Relaxed structures: Tl(0001) on LiF(001) (rock salt structure)

The metal film is strained to fit the substrate, and the learned potential PET-MAD placed it. DFT then relaxed the substrate's upper half and the film's two nearest planes, with the rest of the film rigid.

The strained film alone (48 Tl atoms), relaxed in r2SCAN+rVV10:
48
Lattice="2.8095 11.238 0 -11.238 -2.8095 0 0 0 30.7877" pbc="T T F"
Tl -9.928 -2.219 16.75
Tl -4.313 -0.87 16.717
Tl -1.947 1.495 16.712
Tl 1.754 9.478 16.719
Tl -7.568 0.1 16.814
Tl -8.541 3.402 16.83
Tl 0.391 3.862 16.776
Tl -2.915 4.752 16.816
Tl -6.22 5.724 16.826
Tl -0.596 7.113 16.754
Tl -3.871 8.029 16.774
Tl -5.234 2.418 16.854
Tl -2.374 -0.456 19.643
Tl -7.998 -1.871 19.681
Tl -5.639 0.461 19.691
Tl -8.924 1.411 19.703
Tl -0.033 1.884 19.662
Tl -3.287 2.81 19.69
Tl -6.583 3.756 19.719
Tl -0.955 5.169 19.683
Tl -4.238 6.096 19.703
Tl -7.537 7.044 19.678
Tl 1.367 7.519 19.681
Tl -1.903 8.443 19.666
Tl -9.887 -2.298 22.427
Tl -4.268 -0.894 22.427
Tl -7.546 0.043 22.427
Tl -1.927 1.448 22.427
Tl -5.205 2.384 22.427
Tl -8.482 3.321 22.427
Tl 0.414 3.789 22.427
Tl -2.864 4.725 22.427
Tl -6.141 5.662 22.427
Tl -0.522 7.067 22.427
Tl -3.8 8.003 22.427
Tl 1.819 9.408 22.427
Tl -8.014 -1.83 25.185
Tl -2.395 -0.425 25.185
Tl -5.673 0.511 25.185
Tl -8.951 1.447 25.185
Tl -0.054 1.916 25.185
Tl -3.332 2.852 25.185
Tl -6.609 3.789 25.185
Tl -0.991 5.193 25.185
Tl -4.268 6.13 25.185
Tl -7.546 7.066 25.185
Tl 1.351 7.535 25.185
Tl -1.927 8.471 25.185

The substrate's slab alone (75 F and 75 Li atoms), relaxed in r2SCAN+rVV10:
150
Lattice="2.8095 11.238 0 -11.238 -2.8095 0 0 0 30.7877" pbc="T T F"
F -9.834 -1.403 5.5
F -7.024 -1.403 5.5
F -9.834 1.407 5.5
F -7.024 1.407 5.5
F -4.215 1.407 5.5
F -1.405 1.407 5.5
F -7.024 4.216 5.5
F -4.215 4.216 5.5
F -1.405 4.216 5.5
F -7.024 7.026 5.5
F -4.215 7.026 5.5
F -1.405 7.026 5.5
F 1.404 7.026 5.5
F -1.405 9.835 5.5
F 1.404 9.835 5.5
Li -8.428 0.003 5.559
Li -5.619 0.003 5.559
Li -2.809 0.003 5.559
Li 0 0.003 5.559
Li -8.428 2.812 5.559
Li -5.619 2.812 5.559
Li -2.809 2.812 5.559
Li 0 2.812 5.559
Li -8.428 5.622 5.559
Li -5.619 5.622 5.559
Li -2.809 5.622 5.559
Li 0 5.622 5.559
Li -5.619 8.431 5.559
Li -2.809 8.431 5.559
Li 0 8.431 5.559
Li -9.833 -1.403 7.5
Li -7.023 -1.403 7.5
F -8.428 0.002 7.512
F -5.619 0.002 7.512
F -2.809 0.002 7.512
F 0 0.002 7.512
Li -9.833 1.407 7.5
Li -7.023 1.407 7.5
Li -4.214 1.407 7.5
Li -1.404 1.407 7.5
F -8.428 2.811 7.512
F -5.619 2.812 7.512
F -2.809 2.812 7.512
F 0 2.812 7.512
Li -7.023 4.216 7.5
Li -4.214 4.216 7.5
Li -1.404 4.216 7.5
F -8.428 5.621 7.512
F -5.619 5.621 7.512
F -2.809 5.621 7.512
F 0 5.621 7.512
Li -7.023 7.026 7.5
Li -4.214 7.026 7.5
Li -1.404 7.026 7.5
Li 1.405 7.026 7.5
F -5.619 8.431 7.512
F -2.809 8.431 7.512
F 0 8.431 7.512
Li -1.404 9.835 7.5
Li 1.405 9.835 7.5
F -9.833 -1.405 9.497
F -7.024 -1.405 9.497
Li -8.428 0 9.497
Li -5.619 0 9.497
Li -2.809 0 9.497
Li 0 0 9.497
F -9.833 1.405 9.497
F -7.024 1.405 9.497
F -4.214 1.405 9.497
F -1.405 1.405 9.497
Li -8.428 2.809 9.497
Li -5.619 2.809 9.497
Li -2.809 2.809 9.497
Li 0 2.809 9.497
F -7.024 4.214 9.497
F -4.214 4.214 9.497
F -1.405 4.214 9.497
Li -8.428 5.619 9.497
Li -5.619 5.619 9.497
Li -2.809 5.619 9.497
Li 0 5.619 9.497
F -7.024 7.024 9.497
F -4.214 7.024 9.497
F -1.405 7.024 9.497
F 1.405 7.024 9.497
Li -5.619 8.428 9.497
Li -2.809 8.428 9.497
Li 0 8.428 9.497
F -1.405 9.833 9.497
F 1.405 9.833 9.497
Li -9.836 -1.408 11.489
Li -7.027 -1.408 11.489
F -8.431 -0.003 11.477
F -5.622 -0.003 11.477
F -2.812 -0.003 11.477
Li -9.836 1.402 11.489
Li -7.027 1.402 11.489
Li -4.217 1.402 11.489
Li -1.407 1.402 11.489
F -8.431 2.807 11.477
F -5.622 2.807 11.477
F -2.812 2.807 11.477
F -0.003 2.807 11.477
Li -7.027 4.211 11.489
Li -4.217 4.211 11.489
Li -1.408 4.211 11.489
F -8.431 5.616 11.477
F -5.622 5.616 11.477
F -2.812 5.616 11.477
F -0.003 5.616 11.477
Li -7.027 7.021 11.489
Li -4.217 7.021 11.489
Li -1.408 7.021 11.489
Li 1.402 7.021 11.489
F -5.622 8.426 11.477
F -2.812 8.426 11.477
F -0.003 8.426 11.477
Li -1.408 9.83 11.489
Li 1.402 9.83 11.489
F 2.807 11.235 11.477
Li -8.433 -0.002 13.426
Li -5.623 -0.002 13.426
Li -2.814 -0.002 13.426
Li -0.004 -0.002 13.426
Li -8.433 2.808 13.426
Li -5.623 2.808 13.426
Li -2.814 2.808 13.426
Li -0.004 2.808 13.426
Li -8.433 5.617 13.426
Li -5.623 5.617 13.426
Li -2.814 5.617 13.426
Li -0.004 5.617 13.426
Li -5.623 8.427 13.426
Li -2.814 8.427 13.426
Li -0.004 8.427 13.426
F -9.835 -1.411 13.485
F -7.026 -1.411 13.485
F -9.835 1.398 13.485
F -7.026 1.398 13.485
F -4.216 1.398 13.485
F -1.407 1.398 13.485
F -7.026 4.208 13.485
F -4.216 4.208 13.485
F -1.407 4.208 13.485
F -7.026 7.017 13.485
F -4.216 7.017 13.485
F -1.407 7.017 13.485
F 1.403 7.017 13.485
F -1.407 9.827 13.485
F 1.403 9.827 13.485

The strained film alone (48 Tl atoms), relaxed in r2SCAN+rVV10:
48
Lattice="2.8095 11.238 0 -11.238 -2.8095 0 0 0 30.7877" pbc="T T F"
Tl -9.955 -2.226 15.581
Tl -4.336 -0.821 15.581
Tl -7.614 0.116 15.581
Tl -1.995 1.52 15.581
Tl -5.273 2.457 15.581
Tl -8.551 3.394 15.581
Tl 0.346 3.862 15.581
Tl -2.932 4.798 15.581
Tl -6.209 5.735 15.581
Tl -0.59 7.139 15.581
Tl -3.868 8.076 15.581
Tl 1.751 9.481 15.581
Tl -7.992 -1.848 18.483
Tl -2.373 -0.444 18.483
Tl -5.651 0.493 18.483
Tl -8.929 1.429 18.483
Tl -0.032 1.898 18.483
Tl -3.31 2.834 18.483
Tl -6.588 3.77 18.483
Tl -0.969 5.175 18.483
Tl -4.246 6.112 18.483
Tl -7.524 7.048 18.483
Tl 1.373 7.516 18.483
Tl -1.905 8.453 18.483
Tl -9.928 -2.253 21.24
Tl -4.309 -0.848 21.24
Tl -7.587 0.089 21.24
Tl -1.968 1.493 21.24
Tl -5.246 2.43 21.24
Tl -8.524 3.366 21.24
Tl 0.373 3.835 21.24
Tl -2.905 4.771 21.24
Tl -6.183 5.708 21.24
Tl -0.564 7.112 21.24
Tl -3.841 8.049 21.24
Tl 1.778 9.454 21.24
Tl -8.056 -1.784 23.998
Tl -2.437 -0.38 23.998
Tl -5.714 0.557 23.998
Tl -8.992 1.493 23.998
Tl -0.095 1.962 23.998
Tl -3.373 2.898 23.998
Tl -6.651 3.835 23.998
Tl -1.032 5.239 23.998
Tl -4.309 6.176 23.998
Tl -7.587 7.112 23.998
Tl 1.31 7.581 23.998
Tl -1.968 8.517 23.998
